Relaxed structures: Fm-3m Ag(111) on R-3m NaHoS2(0001)

7 cells of Ag(111) on 4 of NaHoS2(0001), with [12-3] along [1-210]; the film is strained by +3.0% and +3.0% in the plane and −2.1% along its normal. The learned potential PET-MAD placed the film on the substrate, for up to three pairs of terminations. DFT then relaxed up to 6 Å on each side of the interface, with the rest of the substrate held and the rest of the film rigid, and the same atoms of each slab alone.

The interface (Ag35Ho12Na12S24), relaxed in r2SCAN+rVV10:
83
Lattice="-7.8649 0 0 3.9324 -6.8112 0 0 0 44.8" pbc="T T F"
Na -1.995 -3.422 7.089
Na -3.961 -0.016 7.089
S -0.011 -4.547 8.446
S -1.977 -1.142 8.446
S -3.927 -4.536 8.503
S -5.894 -1.13 8.503
Ho -1.988 -5.688 10.03
Ho 1.983 -5.668 9.971
Ho -3.954 -2.283 10.03
Ho 0.017 -2.263 9.971
S 0.019 -6.798 11.52
S -1.947 -3.392 11.52
S 1.945 -3.417 11.523
S -0.021 -0.011 11.523
Na -3.932 -4.541 13.301
Na 0 -4.541 13.301
Na -5.899 -1.135 13.301
Na -1.966 -1.135 13.301
S -1.966 -5.676 15.07
S 1.966 -5.676 15.07
S -3.932 -2.27 15.07
S 0 -2.27 15.07
Ho -1.966 -3.406 16.576
Ho 1.966 -3.406 16.576
Ho -3.932 0 16.576
Ho 0 0 16.576
S -3.932 -4.541 18.082
S 0 -4.541 18.082
S -5.899 -1.135 18.082
S -1.966 -1.135 18.082
Na -1.966 -5.676 19.851
Na 1.966 -5.676 19.851
Na -3.932 -2.27 19.851
Na 0 -2.27 19.851
S -3.931 -6.804 21.633
S -5.896 -3.401 21.634
S -1.978 -3.408 21.65
S -3.945 -0.002 21.651
Ho 0.016 -4.526 23.144
Ho -1.95 -1.12 23.142
Ho -3.959 -4.552 23.156
Ho -5.929 -1.147 23.157
S -3.955 -2.274 24.646
S -1.983 -5.684 24.652
S 1.975 -5.663 24.659
S 0.001 -2.262 24.654
Na 0.013 -6.804 25.998
Na -1.983 -3.4 25.998
Ag 1.482 -5.098 28.4
Ag -5.796 -2.135 28.398
Ag -0.206 -0.216 28.385
Ag -1.361 -6.008 28.501
Ag -3.596 -4.107 28.498
Ag -0.699 -3.128 28.55
Ag -2.983 -1.234 28.527
Ag 2.067 -6.689 30.733
Ag -5.285 -3.766 30.727
Ag 0.386 -1.797 30.742
Ag -4.699 -0.864 30.744
Ag -3.033 -5.73 30.752
Ag -0.175 -4.772 30.762
Ag -2.439 -2.826 30.777
Ag 0.362 -6.375 33.028
Ag -4.694 -5.402 33.028
Ag -1.885 -4.429 33.028
Ag 0.924 -3.456 33.028
Ag -4.132 -2.483 33.028
Ag -1.323 -1.51 33.028
Ag -6.379 -0.537 33.028
Ag -1.323 -6.054 35.323
Ag 1.486 -5.081 35.323
Ag -3.57 -4.108 35.323
Ag -0.761 -3.135 35.323
Ag -5.817 -2.162 35.323
Ag -3.008 -1.189 35.323
Ag -0.199 -0.216 35.323
Ag 2.046 -6.7 37.621
Ag -3.01 -5.727 37.621
Ag -0.201 -4.754 37.621
Ag -5.257 -3.781 37.621
Ag -2.448 -2.808 37.621
Ag 0.361 -1.835 37.621
Ag -4.695 -0.862 37.621

The strained slab of Fm-3m Ag(111) alone (Ag35), relaxed in r2SCAN+rVV10:
35
Lattice="-7.8649 0 0 3.9324 -6.8112 0 0 0 22.4" pbc="T T F"
Ag -1.336 -6.046 6.612
Ag 1.474 -5.073 6.609
Ag -3.583 -4.098 6.612
Ag -0.771 -3.126 6.612
Ag -5.83 -2.153 6.609
Ag -3.022 -1.183 6.611
Ag -0.211 -0.21 6.609
Ag 2.037 -6.694 8.905
Ag -3.02 -5.724 8.906
Ag -0.211 -4.747 8.906
Ag -5.264 -3.776 8.907
Ag -2.456 -2.805 8.908
Ag 0.353 -1.832 8.906
Ag -4.702 -0.857 8.907
Ag 0.352 -6.372 11.198
Ag -4.704 -5.399 11.198
Ag -1.895 -4.426 11.198
Ag 0.914 -3.453 11.198
Ag -4.142 -2.479 11.198
Ag -1.333 -1.506 11.198
Ag -6.389 -0.533 11.198
Ag -1.333 -6.051 13.493
Ag 1.476 -5.078 13.493
Ag -3.58 -4.105 13.493
Ag -0.771 -3.132 13.493
Ag -5.827 -2.159 13.493
Ag -3.018 -1.185 13.493
Ag -0.209 -0.212 13.493
Ag 2.037 -6.697 15.791
Ag -3.019 -5.723 15.791
Ag -0.211 -4.75 15.791
Ag -5.267 -3.777 15.791
Ag -2.458 -2.804 15.791
Ag 0.351 -1.831 15.791
Ag -4.705 -0.858 15.791
